Relaxed crystal structures

Pr4Cu2O7 (C2/m), relaxed in r2SCAN:
{"group": "C2/m", "cell": {"a": 12.905, "b": 3.798, "c": 8.538, "beta": 109.43}, "sites": [["Pr", "4i", 0.3427, 0, 0.6813], ["Pr", "4i", 0.3573, 0, 0.1672], ["Cu", "2a", 0, 0, 0], ["Cu", "2c", 0, 0, 0.5], ["O", "2b", 0, 0.5, 0], ["O", "4i", 0.0087, 0, 0.2929], ["O", "4i", 0.2536, 0, 0.8805], ["O", "4i", 0.2739, 0, 0.3842]]}

Rb2Sn4O7 (P-3), relaxed in r2SCAN:
{"group": "P-3", "cell": {"a": 5.911, "c": 9.276}, "sites": [["Rb", "2d", "1/3", "2/3", 0.5604], ["Sn", "2c", 0, 0, 0.2884], ["Sn", "2d", "1/3", "2/3", 0.1264], ["O", "1b", 0, 0, 0.5], ["O", "6g", 0.2791, 0.357, 0.2573]]}

Rb2In4O7 (P-31m), relaxed in r2SCAN:
{"group": "P-31m", "cell": {"a": 5.651, "c": 7.363}, "sites": [["Rb", "2d", "1/3", "2/3", 0.5], ["In", "2c", "1/3", "2/3", 0], ["In", "2e", 0, 0, 0.2241], ["O", "1b", 0, 0, 0.5], ["O", "6k", 0.358, 0, 0.1652]]}

Cs2Pb4O7 (P-3), relaxed in r2SCAN:
{"group": "P-3", "cell": {"a": 6.265, "c": 8.095}, "sites": [["Cs", "2d", "1/3", "2/3", 0.5499], ["Pb", "2c", 0, 0, 0.242], ["Pb", "2d", "1/3", "2/3", 0.0411], ["O", "1b", 0, 0, 0.5], ["O", "6g", 0.2979, 0.3469, 0.1996]]}

K2Ge4O7 (P-3), relaxed in r2SCAN:
{"group": "P-3", "cell": {"a": 5.421, "c": 8.69}, "sites": [["K", "2d", "1/3", "2/3", 0.5604], ["Ge", "2c", 0, 0, 0.2945], ["Ge", "2d", "1/3", "2/3", 0.132], ["O", "1b", 0, 0, 0.5], ["O", "6g", 0.2679, 0.3495, 0.2581]]}

Cs2As4O7 (C2), relaxed in r2SCAN:
{"group": "C2", "cell": {"a": 19.105, "b": 4.465, "c": 6.938, "beta": 96.36}, "sites": [["Cs", "4c", 0.1561, 0.918, 0.3548], ["As", "4c", 0.16, 0.5628, 0.8535], ["As", "4c", 0.038, 1.0835, -0.195], ["O", "2a", 0, -0.105, 0], ["O", "4c", 0.107, 0.267, -0.0429], ["O", "4c", 0.0831, 0.7693, 0.7261], ["O", "4c", 0.1859, 0.4011, 0.6548]]}

Cs2Sb4O7 (C2), relaxed in r2SCAN:
{"group": "C2", "cell": {"a": 26.507, "b": 4.81, "c": 5.275, "beta": 80.74}, "sites": [["Cs", "4c", 0.1995, 0.93, 0.2557], ["Sb", "4c", 0.1246, 0.4335, 0.8173], ["Sb", "4c", 0.0549, 0.9455, 0.2014], ["O", "2a", 0, -0.0201, 0], ["O", "4c", 0.0805, 0.3286, 0.1486], ["O", "4c", 0.1099, 0.8337, 0.921], ["O", "4c", 0.1904, 0.4173, 0.9141]]}

Rb2Ga4O7 (P-1), relaxed in r2SCAN:
{"group": "P-1", "cell": {"a": 5.913, "b": 5.714, "c": 7.835, "alpha": 66.64, "beta": 95.45, "gamma": 119.82}, "sites": [["Rb", "2i", 0.2054, 0.8378, 0.69], ["Ga", "2i", 0.1801, 0.9615, 0.1237], ["Ga", "2i", 0.459, 0.5258, 0.2636], ["O", "1h", 0.5, 0.5, 0.5], ["O", "2i", 0.801, 0.7819, 0.1265], ["O", "2i", 0.3028, 0.1452, 0.2816], ["O", "2i", 0.2665, 0.6947, 0.1373]]}

Cs2Al4O7 (C2/m), relaxed in r2SCAN:
{"group": "C2/m", "cell": {"a": 9.995, "b": 5.751, "c": 8.339, "beta": 120.41}, "sites": [["Cs", "4i", 0.4173, 0, 0.1421], ["Al", "4i", 0.1308, 0, 0.2372], ["Al", "4i", 0.1501, 0, 0.6194], ["O", "2a", 0, 0, 0], ["O", "4i", 0.0283, 0, 0.3669], ["O", "8j", 0.2421, 0.2521, 0.2912]]}

Rb2Ga4O7 (P-31m), relaxed in r2SCAN:
{"group": "P-31m", "cell": {"a": 5.185, "c": 6.911}, "sites": [["Rb", "2c", "1/3", "2/3", 0], ["Ga", "2d", "1/3", "2/3", 0.5], ["Ga", "2e", 0, 0, 0.2721], ["O", "1a", 0, 0, 0], ["O", "6k", 0.3488, 0, 0.3415]]}

Na2B4O7 (C2), relaxed in r2SCAN:
{"group": "C2", "cell": {"a": 19.677, "b": 4.323, "c": 3.335, "beta": 90.15}, "sites": [["Na", "4c", 0.1989, 0, 0.2693], ["B", "4c", 0.1275, 0.4862, 0.8043], ["B", "4c", 0.061, -0.0028, 0.8949], ["O", "2a", 0, -0.1284, 0], ["O", "4c", 0.0713, 0.3076, 0.9086], ["O", "4c", 0.1144, 0.8099, 0.7845], ["O", "4c", 0.1897, 0.3898, 0.7389]]}

Na2Ga4O7 (P-3), relaxed in r2SCAN:
{"group": "P-3", "cell": {"a": 5.079, "c": 6.741}, "sites": [["Na", "2d", "1/3", "2/3", 0.5648], ["Ga", "2d", "1/3", "2/3", 0.0105], ["Ga", "2c", 0, 0, 0.2312], ["O", "1b", 0, 0, 0.5], ["O", "6g", 0.3578, 0.0051, 0.1671]]}

K2In4O7 (P-31m), relaxed in r2SCAN:
{"group": "P-31m", "cell": {"a": 5.619, "c": 7.263}, "sites": [["K", "2c", "1/3", "2/3", 0], ["In", "2d", "1/3", "2/3", 0.5], ["In", "2e", 0, 0, 0.2762], ["O", "1a", 0, 0, 0], ["O", "6k", 0.3611, 0, 0.3302]]}

K2As4O7 (C2), relaxed in PBEsol:
{"group": "C2", "cell": {"a": 18.375, "b": 4.346, "c": 6.242, "beta": 100.83}, "sites": [["K", "4c", 0.1621, 0.96, 0.3657], ["As", "4c", 0.1664, 0.5956, 0.8575], ["As", "4c", 0.0362, 1.1125, -0.2123], ["O", "2a", 0, -0.0926, 0], ["O", "4c", 0.1134, 0.2878, -0.0307], ["O", "4c", 0.083, 0.7954, 0.6952], ["O", "4c", 0.1933, 0.4356, 0.6384]]}

Rb2Tl4O7 (P-31m), relaxed in r2SCAN:
{"group": "P-31m", "cell": {"a": 5.874, "c": 7.507}, "sites": [["Rb", "2c", "1/3", "2/3", 0], ["Tl", "2d", "1/3", "2/3", 0.5], ["Tl", "2e", 0, 0, 0.2813], ["O", "1a", 0, 0, 0], ["O", "6k", 0.3639, 0, 0.3265]]}
